Relaxed surfaces of HfSe3Ca4P2 (R-3m)

Miller indices refer to the conventional cell with roughly a = 4.0 Å, c = 50.6 Å. A slab's termination, or an adsorbate's site, needn't be the most stable one. Unless it was free, the lattice is the bulk crystal's, which may come from another functional.

A (1 0 -1 10) slab (12 Ca, 3 Hf, 6 P and 9 Se atoms), relaxed in r2SCAN+rVV10 with the first 10 atoms held:
30
Lattice="4.0076 0 0 0 20.4876 0 0 0 21.0816" pbc="T T F"
Ca 0 12.627 10.433
P 2.004 14.763 10.374
Se 2.004 6.324 10.541
Ca 0 8.427 10.504
Se 2.004 10.529 10.467
Hf 0 16.568 10.541
Ca 0 0.021 10.648
Se 2.004 2.12 10.614
Ca 0 4.222 10.577
P 2.004 18.374 10.707
Se 0 8.541 7.49
P 0 12.945 7.536
Se 0 0.092 7.632
Se 0 4.285 7.561
Ca 2.004 6.41 7.637
Ca 2.004 10.706 7.574
Ca 2.004 2.188 7.716
Ca 2.004 18.521 7.804
Hf 2.004 14.636 7.918
P 0 16.45 7.877
P 0 16.686 13.205
Hf 2.004 18.5 13.164
Ca 2.004 14.615 13.278
Ca 2.004 6.239 13.444
Ca 2.004 10.461 13.365
Se 0 12.556 13.45
Ca 2.004 1.942 13.508
Se 0 8.363 13.52
P 0 20.191 13.545
Se 0 4.107 13.592

A (1 0 -1 10) slab with CO added as an adsorbate (1 C, 24 Ca, 6 Hf, 1 O, 12 P and 18 Se atoms), relaxed in r2SCAN+rVV10 with the first 40 atoms held:
62
Lattice="8.0151 0 0 0 20.4876 0 0 0 21.0816" pbc="T T F"
Se 0 8.541 6.24
Se 4.008 8.541 6.24
Se 0 4.285 6.311
Se 4.008 4.285 6.311
Ca 2.004 10.706 6.324
Ca 6.011 10.706 6.324
P 0 12.945 6.286
P 4.008 12.945 6.286
Se 0 0.092 6.382
Se 4.008 0.092 6.382
Ca 2.004 6.41 6.387
Ca 6.011 6.41 6.387
Ca 2.004 2.188 6.466
Ca 6.011 2.188 6.466
P 0 16.45 6.627
P 4.008 16.45 6.627
Ca 2.004 18.521 6.554
Ca 6.011 18.521 6.554
Hf 2.004 14.636 6.668
Hf 6.011 14.636 6.668
P 2.004 14.763 9.124
P 6.011 14.763 9.124
Se 2.004 10.529 9.217
Se 6.011 10.529 9.217
Ca 0 12.627 9.183
Ca 4.008 12.627 9.183
Ca 0 4.222 9.327
Ca 4.008 4.222 9.327
Se 2.004 6.324 9.291
Se 6.011 6.324 9.291
Ca 0 8.427 9.254
Ca 4.008 8.427 9.254
Hf 0 16.568 9.291
Hf 4.008 16.568 9.291
Ca 0 0.021 9.398
Ca 4.008 0.021 9.398
Se 2.004 2.12 9.364
Se 6.011 2.12 9.364
P 2.004 18.374 9.457
P 6.011 18.374 9.457
P 4.043 16.675 11.949
Hf 6.007 18.476 11.905
Ca 2.005 14.622 12.021
Ca 6.013 14.604 12.031
P 7.986 16.68 11.956
Hf 1.986 18.589 11.963
Ca 2.004 10.464 12.114
Ca 6.011 10.466 12.114
Ca 2.003 6.251 12.193
Ca 6.011 6.251 12.193
Se 0.006 12.555 12.199
Se 4.004 12.555 12.199
Ca 2.003 1.976 12.26
Ca 6.008 1.961 12.265
Se 4.008 4.117 12.343
Se 8.012 4.116 12.343
Se -0.001 8.366 12.27
Se 4.008 8.366 12.27
P 4.011 20.204 12.322
P 8.006 20.214 12.318
C 2.101 17.762 14.103
O 2.159 17.335 15.155

A (1 0 -1 10) slab with CO added as an adsorbate (1 C, 24 Ca, 6 Hf, 1 O, 12 P and 18 Se atoms), relaxed in r2SCAN+rVV10 with the first 40 atoms held:
62
Lattice="8.0151 0 0 0 20.4876 0 0 0 21.0816" pbc="T T F"
Se 0 8.541 6.24
Se 4.008 8.541 6.24
Se 0 4.285 6.311
Se 4.008 4.285 6.311
Ca 2.004 10.706 6.324
Ca 6.011 10.706 6.324
P 0 12.945 6.286
P 4.008 12.945 6.286
Se 0 0.092 6.382
Se 4.008 0.092 6.382
Ca 2.004 6.41 6.387
Ca 6.011 6.41 6.387
Ca 2.004 2.188 6.466
Ca 6.011 2.188 6.466
P 0 16.45 6.627
P 4.008 16.45 6.627
Ca 2.004 18.521 6.554
Ca 6.011 18.521 6.554
Hf 2.004 14.636 6.668
Hf 6.011 14.636 6.668
P 2.004 14.763 9.124
P 6.011 14.763 9.124
Se 2.004 10.529 9.217
Se 6.011 10.529 9.217
Ca 0 12.627 9.183
Ca 4.008 12.627 9.183
Ca 0 4.222 9.327
Ca 4.008 4.222 9.327
Se 2.004 6.324 9.291
Se 6.011 6.324 9.291
Ca 0 8.427 9.254
Ca 4.008 8.427 9.254
Hf 0 16.568 9.291
Hf 4.008 16.568 9.291
Ca 0 0.021 9.398
Ca 4.008 0.021 9.398
Se 2.004 2.12 9.364
Se 6.011 2.12 9.364
P 2.004 18.374 9.457
P 6.011 18.374 9.457
P 0 16.68 11.949
P 4.007 16.68 11.949
Hf 2.003 18.497 11.907
Hf 6.011 18.498 11.912
Ca 2.004 14.614 12.026
Ca 6.011 14.613 12.026
Ca 2.003 10.463 12.115
Ca 6.011 10.462 12.115
Ca 2.003 6.243 12.194
Ca 6.011 6.247 12.193
Se 0 12.556 12.198
Se 4.008 12.556 12.199
Ca 2.004 1.968 12.281
Ca 6.011 1.954 12.256
Se 4.014 4.118 12.341
Se 8.008 4.118 12.341
Se 0.001 8.367 12.269
Se 4.006 8.367 12.269
P 4.01 20.179 12.302
P 8.012 20.179 12.302
C 1.994 1.006 14.735
O 1.987 0.456 15.72
